Relaxed point defects in AgSbTe2 (P4/mmm)

Each is one defect in a periodic cell, named by the atoms that it adds and removes. Nearby atoms may have rearranged, and its site needn't be the most stable one. Unless it was free, the lattice is the bulk crystal's, which may come from another functional.

One Te vacancy (Ag12Sb12Te23), relaxed in r2SCAN+rVV10:
47
Lattice="-4.2938 -8.5876 -6.0124 8.5876 -4.2938 -6.0124 -8.5876 8.5876 24.0496" pbc="T T T"
Sb 2.794 -11.405 -8.995
Ag 0.016 -8.584 -6.039
Ag 4.305 -8.592 -6.047
Te 2.247 -6.492 -6.005
Te 0.099 -8.6 -3.079
Te -0.055 -4.331 -3.059
Sb -2.822 -7.105 -3.021
Sb 2.147 -6.441 -3.006
Te 4.195 -4.281 -2.934
Te -2.272 -6.493 -0.063
Ag -0.002 -8.583 -0.036
Te 2.046 -6.39 -0.007
Ag -0.011 -4.29 0.035
Te -2.022 -2.095 0.063
Te 2.082 -2.067 0.056
Sb -2.11 -6.448 2.976
Sb -1.472 -1.483 3.021
Sb 1.5 -1.476 2.983
Te -0.025 -4.433 3.06
Te -4.239 -4.256 3.059
Ag -4.269 -4.279 5.923
Te 2.041 -2.057 5.963
Te -2.058 -2.045 5.958
Ag -4.31 -0.004 6.039
Te -2.082 2.067 5.956
Ag -0.018 0.011 6.219
Te -4.281 -4.276 8.76
Sb -2.147 -2.147 9.019
Te -4.326 0.023 8.995
Sb -2.07 2.263 8.998
Sb -6.403 -2.093 9.055
Te -0.013 -0.018 9.277
Ag -4.275 -4.304 11.818
Te -10.65 -2.147 12.041
Ag -4.289 0.011 11.978
Te -2.231 2.147 12.009
Te -6.334 -2.237 12.075
Ag -8.592 -0.011 12.071
Te -4.268 0.14 14.977
Sb -6.478 2.093 14.995
Te -4.294 4.294 15.031
Te -8.556 -0.023 15.054
Sb -2.184 2.154 15.061
Te -10.823 2.045 18.092
Ag -8.612 4.279 18.127
Ag -4.292 4.289 18.074
Sb -6.518 6.324 21.064
